Relaxed crystal structures

FeMoF6 (P2/m), relaxed in r2SCAN+U:
{"group": "P2/m", "cell": {"a": 13.198, "b": 7.562, "c": 7.746, "beta": 89.66}, "sites": [["Fe", "1b", 0, 0.5, 0], ["Mo", "1d", 0.5, 0, 0], ["Fe", "4o", 0.2466, 0.2507, -0.0019], ["Mo", "1f", 0, 0.5, 0.5], ["Fe", "1g", 0.5, 0, 0.5], ["Mo", "4o", 0.2537, 0.2489, 0.4979], ["F", "2m", 0.2115, 0, 0.9609], ["F", "2n", 0.2825, 0.5, 0.0378], ["F", "4o", 0.1052, 0.3199, 0.0343], ["F", "4o", 0.3889, 0.1879, 0.9596], ["F", "2m", 0.2021, 0, 0.5502], ["F", "2n", 0.3042, 0.5, 0.447], ["F", "4o", 0.1062, 0.3111, 0.449], ["F", "4o", 0.4004, 0.1803, 0.5474], ["F", "2m", 0.4627, 0, 0.2581], ["F", "2n", 0.9664, 0.5, 0.2419], ["F", "4o", 0.2334, 0.3024, 0.7554], ["F", "4o", 0.2664, 0.1971, 0.239]]}

CuMo2F8 (P2/m), relaxed in r2SCAN+U:
{"group": "P2/m", "cell": {"a": 4.948, "b": 6.516, "c": 4.864, "beta": 96.11}, "sites": [["Mo", "2i", 0, 0.2495, 0], ["Cu", "1g", 0.5, 0, 0.5], ["F", "4o", 0.3423, 0.2201, 0.2729], ["F", "2m", 0.1461, 0, 0.7883], ["F", "2n", 0.1431, 0.5, 0.7973]]}

CoMoF5 (I-4), relaxed in r2SCAN+U:
{"group": "I-4", "cell": {"a": 6.967, "c": 4.112}, "sites": [["Mo", "2a", 0, 0, 0], ["Co", "2c", 0, 0.5, 0.25], ["F", "2b", 0, 0, 0.5], ["F", "8g", 0.0842, 0.2839, -0.0059]]}

CuMoF5 (P-1), relaxed in r2SCAN+U:
{"group": "P-1", "cell": {"a": 4.084, "b": 4.819, "c": 5.415, "alpha": 91.98, "beta": 102.28, "gamma": 110.04}, "sites": [["Cu", "1a", 0, 0, 0], ["Mo", "1g", 0, 0.5, 0.5], ["F", "1h", 0.5, 0.5, 0.5], ["F", "2i", 0.1224, 0.8755, 0.3187], ["F", "2i", 0.1978, 0.7464, 0.853]]}

CoMoF5 (P-1), relaxed in r2SCAN+U:
{"group": "P-1", "cell": {"a": 4.055, "b": 4.925, "c": 5.56, "alpha": 92.73, "beta": 104.68, "gamma": 110.95}, "sites": [["Co", "1a", 0, 0, 0], ["Mo", "1g", 0, 0.5, 0.5], ["F", "1h", 0.5, 0.5, 0.5], ["F", "2i", 0.1057, 0.859, 0.3148], ["F", "2i", 0.2271, 0.7578, 0.8518]]}

CuMoF5 (C2/c), relaxed in r2SCAN+U:
{"group": "C2/c", "cell": {"a": 8.934, "b": 4.078, "c": 10.617, "beta": 96.23}, "sites": [["Mo", "4e", 0, 0.6063, 0.25], ["Cu", "4d", 0.25, 0.25, 0.5], ["F", "4e", 0, 0.1071, 0.25], ["F", "8f", 0.1275, 0.5983, 0.4238], ["F", "8f", 0.3101, 0.1282, 0.3432]]}

CuMoF5 (C2/c), relaxed in HSE06:
{"group": "C2/c", "cell": {"a": 9.228, "b": 4.06, "c": 10.697, "beta": 96.02}, "sites": [["Mo", "4e", 0, 0.6014, 0.25], ["Cu", "4d", 0.25, 0.25, 0.5], ["F", "4e", 0, 0.1022, 0.25], ["F", "8f", 0.1315, 0.5895, 0.4166], ["F", "8f", 0.3231, 0.1254, 0.3495]]}

CuMoF5 (P-1), relaxed in r2SCAN+U:
{"group": "P-1", "cell": {"a": 4.894, "b": 7.498, "c": 10.544, "alpha": 85.95, "beta": 84.58, "gamma": 76.26}, "sites": [["Cu", "1a", 0, 0, 0], ["Cu", "1e", 0.5, 0.5, 0], ["Cu", "2i", 0.2282, 0.7799, 0.4961], ["Mo", "2i", 0.1879, 0.3072, 0.7516], ["Mo", "2i", 0.3036, 0.1886, 0.2494], ["F", "2i", 0.0049, 0.1119, 0.1534], ["F", "2i", 0.0387, 0.7528, 0.0816], ["F", "2i", 0.0734, 0.4445, 0.2989], ["F", "2i", 0.0723, 0.8089, 0.3379], ["F", "2i", 0.1479, 0.1097, 0.4284], ["F", "2i", 0.3765, 0.7592, 0.6557], ["F", "2i", 0.4133, 0.3424, 0.5804], ["F", "2i", 0.423, 0.4476, 0.8377], ["F", "2i", 0.4398, 0.2709, 0.0698], ["F", "2i", 0.457, 0.0641, 0.802]]}

MnMoF5 (P1), relaxed in r2SCAN+U:
{"group": "P1", "cell": {"a": 4.077, "b": 5.088, "c": 5.571, "alpha": 91.81, "beta": 107.65, "gamma": 109.53}, "sites": [["Mn", "1a", 0, 0, 0], ["Mo", "1a", 0.8529, 0.4421, 0.4697], ["F", "1a", 0.0961, 0.6794, 0.8231], ["F", "1a", 0.3327, 0.4204, 0.4425], ["F", "1a", 0.5936, 0.1866, 0.1133], ["F", "1a", 0.7789, 0.1003, 0.6609], ["F", "1a", 0.9298, 0.7877, 0.2853]]}

ZnMoF5 (I-4), relaxed in r2SCAN+U:
{"group": "I-4", "cell": {"a": 6.949, "c": 4.111}, "sites": [["Zn", "2a", 0, 0, 0], ["Mo", "2c", 0, 0.5, 0.25], ["F", "2d", 0, 0.5, 0.75], ["F", "8g", 0.0823, 0.2143, 0.2528]]}

CuMoF5 (C2/c), relaxed in r2SCAN+U:
{"group": "C2/c", "cell": {"a": 8.279, "b": 7.419, "c": 7.839, "beta": 126.85}, "sites": [["Mo", "4a", 0, 0, 0], ["Cu", "4b", 0, 0.5, 0], ["F", "4e", 0, 0.0861, 0.25], ["F", "8f", 0.3072, 0.9639, 0.1996], ["F", "8f", 0.0397, 0.2619, 0.9527]]}
